Relaxed structures: Pm-3m TbZn(110) on Fm-3m CaSe(100)

6 cells of TbZn(110) on 6 of CaSe(100), with [1-12] along [011]; the film is strained by +2.2% and −3.6% in the plane and +0.6% along its normal. The learned potential PET-MAD placed the film on the substrate, for up to three pairs of terminations. DFT then relaxed up to 6 Å on each side of the interface, with the rest of the substrate held and the rest of the film rigid, and the same atoms of each slab alone.

The interface (42 Ca, 42 Se, 30 Tb and 30 Zn atoms), relaxed in r2SCAN+rVV10:
144
Lattice="8.3727 0 0 0 12.5591 0 0 0 44.8" pbc="T T F"
Se 2.094 2.092 7.009
Se 6.28 2.092 7.009
Se 2.094 6.279 7.009
Se 6.28 6.279 7.009
Se 2.094 10.465 7.009
Se 6.28 10.465 7.009
Ca 0.001 -0.001 7.121
Ca 4.187 -0.001 7.121
Ca 0.001 4.185 7.121
Ca 4.187 4.185 7.121
Ca 0.001 8.372 7.121
Ca 4.187 8.372 7.121
Se 4.185 -0.001 10.016
Se 8.371 -0.001 10.016
Ca 2.094 2.093 9.975
Ca 6.28 2.093 9.975
Se 4.185 4.186 10.016
Se 8.371 4.186 10.016
Ca 2.094 6.279 9.975
Ca 6.28 6.279 9.975
Se 4.185 8.372 10.016
Se 8.371 8.372 10.016
Ca 2.094 10.466 9.975
Ca 6.28 10.466 9.975
Ca 0 0 12.954
Ca 4.186 0 12.954
Se 2.093 2.093 12.954
Se 6.279 2.093 12.954
Ca 0 4.186 12.954
Ca 4.186 4.186 12.954
Se 2.093 6.279 12.954
Se 6.279 6.279 12.954
Ca 0 8.373 12.954
Ca 4.186 8.373 12.954
Se 2.093 10.466 12.954
Se 6.279 10.466 12.954
Se 0 0 15.914
Se 4.186 0 15.914
Ca 2.093 2.093 15.914
Ca 6.279 2.093 15.914
Se 0 4.186 15.914
Se 4.186 4.186 15.914
Ca 2.093 6.279 15.914
Ca 6.279 6.279 15.914
Se 0 8.373 15.914
Se 4.186 8.373 15.914
Ca 2.093 10.466 15.914
Ca 6.279 10.466 15.914
Ca 0 0 18.874
Ca 4.186 0 18.874
Se 2.093 2.093 18.874
Se 6.279 2.093 18.874
Ca 0 4.186 18.874
Ca 4.186 4.186 18.874
Se 2.093 6.279 18.874
Se 6.279 6.279 18.874
Ca 0 8.373 18.874
Ca 4.186 8.373 18.874
Se 2.093 10.466 18.874
Se 6.279 10.466 18.874
Se 0.001 0 21.85
Se 4.186 0.002 21.823
Ca 2.099 2.075 21.797
Se 0.02 4.185 21.843
Se 4.158 4.239 21.791
Ca 6.32 6.247 21.843
Ca 2.052 6.314 21.843
Se 4.215 8.323 21.791
Se 8.352 8.377 21.843
Ca 6.273 10.487 21.799
Ca 6.258 2.105 21.863
Ca 2.116 10.456 21.861
Ca 4.027 4.263 24.637
Ca 4.344 8.298 24.638
Se 2.129 2.065 24.707
Se 6.242 10.501 24.712
Ca 4.187 0.004 24.815
Se 6.168 2.211 24.811
Ca 0.044 4.046 24.792
Ca 8.325 8.516 24.788
Se 2.208 10.349 24.81
Ca 0.008 12.556 24.781
Se 6.375 6.128 25.053
Se 1.993 6.435 25.055
Tb 5.721 3.975 27.549
Tb 2.633 8.575 27.548
Tb 2.676 2.209 27.623
Tb 5.668 10.347 27.626
Zn 2.99 5.232 27.701
Tb 8.361 6.286 27.664
Zn 5.359 7.323 27.701
Zn 2.785 11.668 27.744
Zn 5.543 0.892 27.75
Zn 0.009 3.216 27.969
Zn 8.349 9.366 27.964
Tb 8.353 0.014 28.198
Zn 6.939 5.057 30.088
Zn 1.418 7.512 30.094
Tb 4.174 12.557 30.138
Zn 4.158 3.16 30.157
Tb 4.178 6.278 30.167
Zn 4.187 9.387 30.157
Zn 1.503 1.294 30.253
Tb 6.948 2.022 30.296
Tb 1.402 4.337 30.276
Tb 6.952 8.233 30.272
Tb 1.404 10.548 30.293
Zn 6.85 11.271 30.252
Tb 8.36 0.004 32.731
Zn 5.569 1.05 32.731
Tb 2.778 2.097 32.731
Zn 8.36 3.143 32.731
Tb 5.569 4.19 32.731
Zn 2.778 5.237 32.731
Tb 8.36 6.283 32.731
Zn 5.569 7.33 32.731
Tb 2.778 8.377 32.731
Zn 8.36 9.423 32.731
Tb 5.569 10.47 32.731
Zn 2.778 11.516 32.731
Tb 4.177 0.002 35.237
Tb 6.968 2.095 35.237
Tb 1.386 4.188 35.237
Tb 4.177 6.281 35.237
Tb 6.968 8.374 35.237
Tb 1.386 10.468 35.237
Zn 1.387 1.05 35.292
Zn 4.178 3.143 35.292
Zn 6.969 5.236 35.292
Zn 1.387 7.329 35.292
Zn 4.178 9.422 35.292
Zn 6.969 11.515 35.292
Zn 5.572 1.04 37.702
Zn 8.363 3.133 37.702
Zn 2.782 5.226 37.702
Zn 5.572 7.319 37.702
Zn 8.363 9.413 37.702
Zn 2.782 11.506 37.702
Tb 2.78 2.087 37.756
Tb 5.571 4.18 37.756
Tb 8.362 6.273 37.756
Tb 2.78 8.366 37.756
Tb 5.571 10.459 37.756
Tb 8.362 12.552 37.756

The strained slab of Pm-3m TbZn(110) alone (30 Tb and 30 Zn atoms), relaxed in r2SCAN+rVV10:
60
Lattice="8.3727 0 0 0 12.5591 0 0 0 24" pbc="T T F"
Tb 2.782 2.081 7.031
Tb 5.574 4.176 7.032
Tb 8.365 6.274 7.033
Tb 2.784 8.36 7.034
Tb 5.573 10.456 7.033
Tb 8.362 12.555 7.034
Zn 5.572 1.037 7.098
Zn 8.367 3.134 7.099
Zn 2.78 5.218 7.098
Zn 5.572 7.313 7.098
Zn 8.369 9.417 7.098
Zn 2.776 11.495 7.098
Zn 4.173 3.132 9.45
Zn 1.384 1.043 9.453
Tb 6.964 2.087 9.525
Tb 1.382 4.18 9.524
Zn 6.966 5.23 9.45
Tb 4.173 6.27 9.524
Zn 1.384 7.322 9.454
Tb 6.965 8.367 9.522
Zn 4.173 9.412 9.453
Tb 1.382 10.459 9.525
Zn 6.965 11.508 9.453
Tb 4.173 12.55 9.522
Zn 5.569 1.041 12.006
Tb 2.779 2.088 12.006
Zn 8.36 3.135 12.006
Tb 5.569 4.181 12.006
Zn 2.779 5.228 12.006
Tb 8.36 6.274 12.006
Zn 5.569 7.321 12.006
Tb 2.779 8.368 12.006
Zn 8.36 9.414 12.006
Tb 5.569 10.461 12.006
Zn 2.779 11.507 12.006
Tb 8.36 12.554 12.006
Tb 6.968 2.086 14.512
Tb 1.387 4.179 14.512
Tb 4.178 6.272 14.512
Tb 6.968 8.366 14.512
Tb 1.387 10.459 14.512
Tb 4.178 12.552 14.512
Zn 1.388 1.041 14.567
Zn 4.179 3.134 14.567
Zn 6.97 5.227 14.567
Zn 1.388 7.32 14.567
Zn 4.179 9.414 14.567
Zn 6.97 11.507 14.567
Zn 5.573 1.031 16.978
Tb 2.781 2.078 17.031
Zn 8.364 3.124 16.978
Tb 5.572 4.171 17.031
Zn 2.782 5.217 16.978
Tb 8.363 6.264 17.031
Zn 5.573 7.311 16.978
Tb 2.781 8.357 17.031
Zn 8.364 9.404 16.978
Tb 5.572 10.45 17.031
Zn 2.782 11.497 16.978
Tb 8.363 12.544 17.031
